Relaxed structures: Im-3m Li(110) on Immm Nb3B4(001)

12 cells of Li(110) on 10 of Nb3B4(001), with [1-11] along [1-10]; the film is strained by +2.0% and −0.8% in the plane and +0.2% along its normal. The learned potential PET-MAD placed the film on the substrate, for up to three pairs of terminations. DFT then relaxed up to 6 Å on each side of the interface, with the rest of the substrate held and the rest of the film rigid, and the same atoms of each slab alone.

The interface (B80Li60Nb60), relaxed in r2SCAN+rVV10:
200
Lattice="-6.2822 6.5964 0 -9.4232 -6.5964 0 0 0 38.4" pbc="T T F"
Nb -9.425 -4.948 7.516
Nb -12.566 -1.65 7.516
Nb -9.425 -1.65 7.516
Nb -6.284 -1.65 7.516
Nb -3.143 -1.65 7.516
Nb -12.566 1.648 7.516
Nb -9.425 1.648 7.516
Nb -6.284 1.648 7.516
Nb -3.143 1.648 7.516
Nb -6.284 4.947 7.516
B -10.995 -3.302 8.222
B -7.854 -3.302 8.222
B -14.136 -0.004 8.222
B -10.995 -0.004 8.222
B -7.854 -0.004 8.222
B -4.713 -0.004 8.222
B -1.572 -0.004 8.222
B -10.995 3.294 8.222
B -7.854 3.294 8.222
B -4.713 3.294 8.222
B -9.425 -3.3 9.162
B -6.285 -3.3 9.162
B -12.567 -0.002 9.162
B -9.425 -0.002 9.162
B -6.285 -0.002 9.162
B -3.143 -0.002 9.162
B -0.002 -0.002 9.162
B -9.426 3.296 9.162
B -6.285 3.296 9.162
B -3.143 3.296 9.162
Nb -7.856 -4.949 10.064
Nb -10.997 -1.65 10.064
Nb -7.856 -1.65 10.064
Nb -4.715 -1.65 10.064
Nb -10.997 1.648 10.064
Nb -7.856 1.648 10.064
Nb -4.715 1.648 10.064
Nb -1.573 1.648 10.064
Nb -7.856 4.946 10.064
Nb -4.715 4.946 10.064
B -9.426 -3.299 10.965
B -6.285 -3.299 10.965
B -12.567 -0.001 10.965
B -9.426 -0.001 10.965
B -6.285 -0.001 10.965
B -3.144 -0.001 10.965
B -0.003 -0.001 10.965
B -9.426 3.297 10.965
B -6.285 3.297 10.965
B -3.144 3.297 10.965
B -10.995 -3.298 11.918
B -7.854 -3.298 11.918
B -4.713 -3.298 11.918
B -14.136 0 11.918
B -10.995 0 11.918
B -7.854 0 11.918
B -4.713 0 11.918
B -1.572 0 11.918
B -7.854 3.299 11.918
B -4.713 3.299 11.918
Nb -9.423 -4.947 12.65
Nb -12.564 -1.649 12.65
Nb -9.423 -1.649 12.65
Nb -6.282 -1.649 12.65
Nb -3.141 -1.649 12.65
Nb -12.564 1.649 12.65
Nb -9.423 1.649 12.65
Nb -6.282 1.649 12.65
Nb -3.141 1.649 12.65
Nb -6.282 4.947 12.65
Nb -10.994 -3.298 14.478
Nb -7.853 -3.298 14.478
Nb -4.712 -3.298 14.478
Nb -14.135 0 14.478
Nb -10.994 0 14.478
Nb -7.853 0 14.478
Nb -4.712 0 14.478
Nb -1.571 0 14.478
Nb -7.853 3.298 14.478
Nb -4.712 3.298 14.478
B -9.422 -4.948 15.227
B -6.283 -1.65 15.221
B -12.563 -1.647 15.228
B -9.424 -1.648 15.227
B -3.141 -1.649 15.218
B -12.565 1.647 15.228
B -9.424 1.646 15.224
B -6.282 1.649 15.219
B -3.14 1.65 15.221
B -6.281 4.95 15.223
B -7.852 -4.95 16.191
B -10.991 -4.948 16.186
B -14.133 -1.646 16.189
B -10.993 -1.646 16.191
B -7.855 -1.649 16.186
B -4.713 -1.649 16.18
B -10.995 1.646 16.189
B -7.854 1.648 16.183
B -4.71 1.649 16.18
B -7.851 4.949 16.182
Nb -12.562 -3.296 17.084
Nb -9.423 -3.298 17.087
Nb -6.283 -3.301 17.084
Nb -12.564 0 17.093
Nb -9.423 0 17.087
Nb -6.283 -0.001 17.073
Nb -3.141 0.001 17.073
Nb 0.001 0 17.086
Nb -9.424 3.296 17.076
Nb -6.281 3.3 17.076
B -7.854 -4.954 18.034
B -4.712 -1.651 18.006
B -14.133 -1.648 18.03
B -10.991 -1.644 18.036
B -7.853 -1.646 18.027
B -10.994 1.648 18.032
B -7.853 1.645 18.015
B -1.57 1.645 18.025
B -4.711 1.651 18.006
B -7.852 4.952 18.013
B -6.284 -1.649 18.943
B -3.141 -1.648 18.937
B -6.281 1.65 18.938
B -3.139 1.648 18.942
B -9.428 -4.959 18.965
B -12.562 -1.649 18.965
B -9.418 -1.64 18.966
B -12.563 1.649 18.965
B -9.422 1.655 18.952
B -6.281 4.943 18.951
Nb -7.861 -3.303 19.649
Nb -4.708 -3.279 19.647
Nb -4.713 0 19.625
Nb -7.852 3.3 19.628
Nb -4.713 3.282 19.644
Nb -10.986 -3.298 19.652
Nb -14.139 -0.01 19.686
Nb -10.985 0.009 19.689
Nb -7.836 0.011 19.668
Nb -1.587 -0.012 19.662
Li -12.525 -1.702 21.323
Li -6.327 -1.731 21.319
Li -12.598 1.704 21.326
Li -9.439 1.736 21.306
Li -3.115 1.711 21.32
Li -6.264 4.873 21.31
Li -9.501 -4.953 21.367
Li -9.346 -1.663 21.366
Li -3.071 -1.709 21.361
Li -6.341 1.729 21.353
Li -4.762 -0.022 22.439
Li -13.867 -0.05 23.07
Li -11.138 0.053 23.056
Li -8.378 0.291 23.139
Li -0.912 -0.315 23.248
Li -11.114 2.941 23.234
Li -4.588 3.661 23.235
Li -7.855 3.294 23.28
Li -8.191 -3.938 23.395
Li -10.703 -2.686 23.38
Li -6.829 -1.657 23.805
Li -2.597 1.589 23.769
Li -3.554 -1.335 24.06
Li -5.847 1.359 24.078
Li -10.085 -4.64 26.009
Li -6.682 -4.09 26.009
Li -12.179 -2.441 26.009
Li -8.776 -1.891 26.009
Li -5.373 -1.341 26.009
Li -1.97 -0.792 26.009
Li -14.273 -0.242 26.009
Li -10.87 0.308 26.009
Li -7.467 0.857 26.009
Li -4.064 1.407 26.009
Li -9.561 3.056 26.009
Li -6.158 3.606 26.009
Li -8.38 -4.38 28.43
Li -10.474 -2.181 28.43
Li -7.071 -1.631 28.43
Li -3.669 -1.081 28.43
Li -12.568 0.018 28.43
Li -9.165 0.568 28.43
Li -5.763 1.117 28.43
Li -2.36 1.667 28.43
Li -11.259 2.766 28.43
Li -7.857 3.316 28.43
Li -4.454 3.866 28.43
Li -6.548 6.065 28.43
Li -10.085 -4.64 30.797
Li -6.682 -4.09 30.797
Li -12.178 -2.441 30.797
Li -8.776 -1.891 30.797
Li -5.373 -1.342 30.797
Li -1.97 -0.792 30.797
Li -14.273 -0.242 30.797
Li -10.87 0.307 30.797
Li -7.467 0.857 30.797
Li -4.064 1.407 30.797
Li -9.561 3.056 30.797
Li -6.158 3.606 30.797

The strained slab of Im-3m Li(110) alone (Li60), relaxed in r2SCAN+rVV10:
60
Lattice="-6.2822 6.5964 0 -9.4232 -6.5964 0 0 0 23.04" pbc="T T F"
Li -10.079 -4.651 6.735
Li -6.677 -4.101 6.735
Li -12.173 -2.452 6.735
Li -8.771 -1.903 6.735
Li -5.368 -1.353 6.735
Li -1.965 -0.803 6.735
Li -14.268 -0.253 6.735
Li -10.865 0.296 6.735
Li -7.462 0.846 6.735
Li -4.059 1.396 6.735
Li -9.556 3.045 6.735
Li -6.153 3.595 6.735
Li -8.376 -4.388 9.1
Li -10.47 -2.189 9.1
Li -7.067 -1.639 9.1
Li -3.664 -1.089 9.1
Li -12.564 0.01 9.1
Li -9.161 0.56 9.1
Li -5.758 1.11 9.1
Li -2.355 1.659 9.1
Li -11.255 2.759 9.1
Li -7.852 3.308 9.1
Li -4.449 3.858 9.1
Li -6.543 6.057 9.1
Li -10.079 -4.652 11.517
Li -6.676 -4.103 11.517
Li -12.173 -2.454 11.517
Li -8.77 -1.904 11.517
Li -5.367 -1.354 11.517
Li -1.965 -0.804 11.517
Li -14.267 -0.255 11.517
Li -10.864 0.295 11.517
Li -7.462 0.845 11.517
Li -4.059 1.394 11.517
Li -9.556 3.043 11.517
Li -6.153 3.593 11.517
Li -8.374 -4.393 13.938
Li -10.469 -2.194 13.938
Li -7.066 -1.644 13.938
Li -3.663 -1.094 13.938
Li -12.563 0.005 13.938
Li -9.16 0.555 13.938
Li -5.757 1.105 13.938
Li -2.354 1.654 13.938
Li -11.254 2.754 13.938
Li -7.851 3.303 13.938
Li -4.448 3.853 13.938
Li -6.542 6.052 13.938
Li -10.079 -4.653 16.305
Li -6.676 -4.103 16.305
Li -12.173 -2.454 16.305
Li -8.77 -1.904 16.305
Li -5.367 -1.354 16.305
Li -1.964 -0.805 16.305
Li -14.267 -0.255 16.305
Li -10.864 0.295 16.305
Li -7.461 0.844 16.305
Li -4.059 1.394 16.305
Li -9.555 3.043 16.305
Li -6.152 3.593 16.305
